Crystal record: ZrNb4TaGe4 (P4/m)

This crystal was modelled from Zr5TaGe4 (P4/m; itself a constructed crystal) by replacing 80% of the Zr by Nb in an ordered pattern.

The geometry is from r2SCAN (VASP, 500 eV cutoff) under symmetry constraints. Values from PBEsol (VASP) and the machine-learned potential SevenNet-l3i5 follow a separate relaxation.

Computing times, on virtual CPUs of a shared Intel Xeon server
Method | k-points | One run
r2SCAN (VASP) | 4×4×8 | not given
r2SCAN (GPAW) | 4×4×8 | 1.9 min on 6 CPUs
PBEsol (VASP) | 4×4×8 | not given
LAK (VASP) | 4×4×8 | not given
MS-PBEl (VASP) | 4×4×8 | not given
SevenNet-l3i5 | n/a | under 1 s on 1 CPU
One run is the wall time to compute the 10-atom cell from scratch, at fixed geometry with those k-points, plus any analysis of its bands, orbitals and charges, which differs between methods.

The density of states is a broadened average over interpolated bands, and can be 20% or more from the value at the Fermi level itself. A review of the runs doubts the density of states, as the average over energy may be far from the value at the Fermi level itself, and can even change the other way.

The crystal is tetragonal (P4/m). Its primitive cell in POSCAR format:
ZrNb4TaGe4
1.0
-6.9302 0 0
0 -6.9302 0
0 0 3.5492
Ge Zr Nb Ta
4 1 4 1
Direct
0.1326 0.6304 0
0.8674 0.3696 0
0.3696 0.1326 0
0.6304 0.8674 0
0 0 0
0.1734 0.3353 0.5
0.8266 0.6647 0.5
0.6647 0.1734 0.5
0.3353 0.8266 0.5
0.5 0.5 0

Method | Formation energy (eV/atom) | Volume per atom (Å³) | Bulk modulus (GPa) | Density of states within 0.4 eV of E_F (states/eV per atom)
r2SCAN | −0.539 | 17.05 | n/a | 0.48
PBEsol | −0.546 | 16.71 | n/a | 0.53
SevenNet-l3i5 | −0.502 | 17.45 | 156 | n/a

It has no band gap in r2SCAN.

At 0 K, SevenNet-l3i5 finds no imaginary vibration in a supercell of 20 atoms. Its r2SCAN energy of mixing from Zr5TaGe4 and Nb5TaGe4 in the P4/m structure is +11 meV/atom.